Relaxed surfaces of Si5Fe5NiCo9 (Pmn21)

Miller indices refer to the conventional cell with roughly a = 4.0 Å, b = 19.8 Å, c = 5.6 Å. A slab's termination, or an adsorbate's site, needn't be the most stable one. Unless it was free, the lattice is the bulk crystal's, which may come from another functional.

A (010) slab with O added as an adsorbate (Co36Fe20Ni4OSi20, net moment 106 μB), relaxed in RPBE with the first 64 atoms held:
81
Lattice="4.0187 5.6441 0 -4.0187 5.6441 0 0 0 32.5408" pbc="T T F"
Fe -2.009 5.586 5.898
Fe 2.009 5.586 5.898
Si -2.009 2.834 5.961
Si 2.009 2.834 5.961
Ni 0 1.432 6.057
Co 0 4.195 6.094
Ni 0 7.076 6.057
Co 0 9.84 6.094
Si 0 0.004 7.948
Si 0 5.648 7.948
Fe 0 2.824 8.016
Co -2.009 4.246 8.008
Co 2.009 4.246 8.008
Co -2.009 7.045 7.999
Co 2.009 7.045 7.999
Fe 0 8.468 8.016
Co 0 1.399 10.011
Co 0 4.243 10.011
Fe -2.009 5.644 9.995
Fe 2.009 5.644 9.995
Co 0 7.043 10.011
Si -2.009 8.462 9.987
Si 2.009 8.462 9.987
Co 0 9.887 10.011
Si 0 0.001 12.01
Fe 0 2.823 12.005
Co -2.009 4.233 12.008
Co 2.009 4.233 12.008
Si 0 5.645 12.01
Co -2.009 7.056 12.009
Co 2.009 7.056 12.009
Fe 0 8.467 12.005
Co 0 1.411 14.017
Si -2.009 2.822 14.015
Si 2.009 2.822 14.015
Co 0 4.234 14.017
Fe -2.009 5.644 14.016
Fe 2.009 5.644 14.016
Co 0 7.055 14.017
Co 0 9.878 14.017
Si 0 0 16.026
Fe 0 2.822 16.025
Co -2.009 4.233 16.024
Co 2.009 4.233 16.024
Si 0 5.644 16.026
Co -2.009 7.056 16.024
Co 2.009 7.056 16.024
Fe 0 8.466 16.025
Co 0 1.411 18.033
Si -2.009 2.823 18.031
Si 2.009 2.823 18.031
Co 0 4.234 18.032
Fe -2.009 5.645 18.036
Fe 2.009 5.645 18.036
Co 0 7.055 18.033
Co 0 9.878 18.032
Fe 0 2.822 20.046
Co -2.009 4.221 20.029
Co 2.009 4.221 20.029
Co -2.009 7.065 20.03
Co 2.009 7.065 20.03
Fe 0 8.466 20.046
Si 0 5.64 20.054
Si 0 11.284 20.054
Co 0.022 1.441 22.033
Co 0.001 4.241 22.034
Fe -2 5.639 22.017
Fe 2.003 5.628 22.048
Co 0.011 7.07 22.025
Si -1.989 2.826 22.054
Si 2.006 2.841 22.092
Co -0.014 9.859 22.051
Ni -2.05 4.224 23.925
Co -1.952 6.999 23.922
Co 2.079 7.052 23.907
Ni 2.208 4.249 24.055
Si -3.945 5.7 24.056
Si 0.027 5.689 24.143
Fe 0.068 8.329 24.149
Fe 0.07 2.778 24.212
O 0.516 4.417 25.196

A (010) slab with O added as an adsorbate (Co36Fe20Ni4OSi20, net moment 106.5 μB), relaxed in RPBE with the first 64 atoms held:
81
Lattice="4.0187 5.6441 0 -4.0187 5.6441 0 0 0 32.5408" pbc="T T F"
Fe -2.009 5.586 5.898
Fe 2.009 5.586 5.898
Si -2.009 2.834 5.961
Si 2.009 2.834 5.961
Ni 0 1.432 6.057
Co 0 4.195 6.094
Ni 0 7.076 6.057
Co 0 9.84 6.094
Si 0 0.004 7.948
Si 0 5.648 7.948
Fe 0 2.824 8.016
Co -2.009 4.246 8.008
Co 2.009 4.246 8.008
Co -2.009 7.045 7.999
Co 2.009 7.045 7.999
Fe 0 8.468 8.016
Co 0 1.399 10.011
Co 0 4.243 10.011
Fe -2.009 5.644 9.995
Fe 2.009 5.644 9.995
Co 0 7.043 10.011
Si -2.009 8.462 9.987
Si 2.009 8.462 9.987
Co 0 9.887 10.011
Si 0 0.001 12.01
Fe 0 2.823 12.005
Co -2.009 4.233 12.008
Co 2.009 4.233 12.008
Si 0 5.645 12.01
Co -2.009 7.056 12.009
Co 2.009 7.056 12.009
Fe 0 8.467 12.005
Co 0 1.411 14.017
Si -2.009 2.822 14.015
Si 2.009 2.822 14.015
Co 0 4.234 14.017
Fe -2.009 5.644 14.016
Fe 2.009 5.644 14.016
Co 0 7.055 14.017
Co 0 9.878 14.017
Si 0 0 16.026
Fe 0 2.822 16.025
Co -2.009 4.233 16.024
Co 2.009 4.233 16.024
Si 0 5.644 16.026
Co -2.009 7.056 16.024
Co 2.009 7.056 16.024
Fe 0 8.466 16.025
Co 0 1.411 18.033
Si -2.009 2.823 18.031
Si 2.009 2.823 18.031
Co 0 4.234 18.032
Fe -2.009 5.645 18.036
Fe 2.009 5.645 18.036
Co 0 7.055 18.033
Co 0 9.878 18.032
Fe 0 2.822 20.046
Co -2.009 4.221 20.029
Co 2.009 4.221 20.029
Co -2.009 7.065 20.03
Co 2.009 7.065 20.03
Fe 0 8.466 20.046
Si 0 5.64 20.054
Si 0 11.284 20.054
Si 1.999 2.818 22.043
Fe -2.01 5.655 22.005
Fe 2.015 5.663 22.042
Co 0.013 7.072 22.029
Co -0.005 9.869 22.036
Co 0 1.405 22.056
Si -2.006 2.82 22.096
Co -0.007 4.204 22.057
Ni 1.973 4.204 23.933
Co -1.955 7.044 23.899
Ni -2.007 4.298 23.975
Co 1.896 7.046 23.989
Si -0.021 5.646 24.064
Fe -0.011 8.463 24.131
Si 0.02 11.226 24.13
Fe -0.018 2.791 24.222
O -0.527 1.165 25.215

A (010) slab with O added as an adsorbate (Co36Fe20Ni4OSi20, net moment 106 μB), relaxed in RPBE with the first 64 atoms held:
81
Lattice="4.0187 5.6441 0 -4.0187 5.6441 0 0 0 32.5408" pbc="T T F"
Fe -2.009 5.586 5.898
Fe 2.009 5.586 5.898
Si -2.009 2.834 5.961
Si 2.009 2.834 5.961
Ni 0 1.432 6.057
Co 0 4.195 6.094
Ni 0 7.076 6.057
Co 0 9.84 6.094
Si 0 0.004 7.948
Si 0 5.648 7.948
Fe 0 2.824 8.016
Co -2.009 4.246 8.008
Co 2.009 4.246 8.008
Co -2.009 7.045 7.999
Co 2.009 7.045 7.999
Fe 0 8.468 8.016
Co 0 1.399 10.011
Co 0 4.243 10.011
Fe -2.009 5.644 9.995
Fe 2.009 5.644 9.995
Co 0 7.043 10.011
Si -2.009 8.462 9.987
Si 2.009 8.462 9.987
Co 0 9.887 10.011
Si 0 0.001 12.01
Fe 0 2.823 12.005
Co -2.009 4.233 12.008
Co 2.009 4.233 12.008
Si 0 5.645 12.01
Co -2.009 7.056 12.009
Co 2.009 7.056 12.009
Fe 0 8.467 12.005
Co 0 1.411 14.017
Si -2.009 2.822 14.015
Si 2.009 2.822 14.015
Co 0 4.234 14.017
Fe -2.009 5.644 14.016
Fe 2.009 5.644 14.016
Co 0 7.055 14.017
Co 0 9.878 14.017
Si 0 0 16.026
Fe 0 2.822 16.025
Co -2.009 4.233 16.024
Co 2.009 4.233 16.024
Si 0 5.644 16.026
Co -2.009 7.056 16.024
Co 2.009 7.056 16.024
Fe 0 8.466 16.025
Co 0 1.411 18.033
Si -2.009 2.823 18.031
Si 2.009 2.823 18.031
Co 0 4.234 18.032
Fe -2.009 5.645 18.036
Fe 2.009 5.645 18.036
Co 0 7.055 18.033
Co 0 9.878 18.032
Fe 0 2.822 20.046
Co -2.009 4.221 20.029
Co 2.009 4.221 20.029
Co -2.009 7.065 20.03
Co 2.009 7.065 20.03
Fe 0 8.466 20.046
Si 0 5.64 20.054
Si 0 11.284 20.054
Co 0 1.434 22.032
Co 0 4.241 22.033
Fe -1.999 5.63 22.036
Fe 1.999 5.63 22.036
Co 0 7.077 22.02
Si -1.993 2.834 22.072
Si 1.993 2.834 22.072
Co 0 9.858 22.05
Co -2.011 7.026 23.91
Co 2.011 7.026 23.91
Ni -2.113 4.231 23.99
Ni 2.113 4.231 23.99
Si 0 0.049 24.063
Si 0 5.729 24.135
Fe 0 2.745 24.208
Fe 0 8.34 24.152
O 0 4.393 25.201
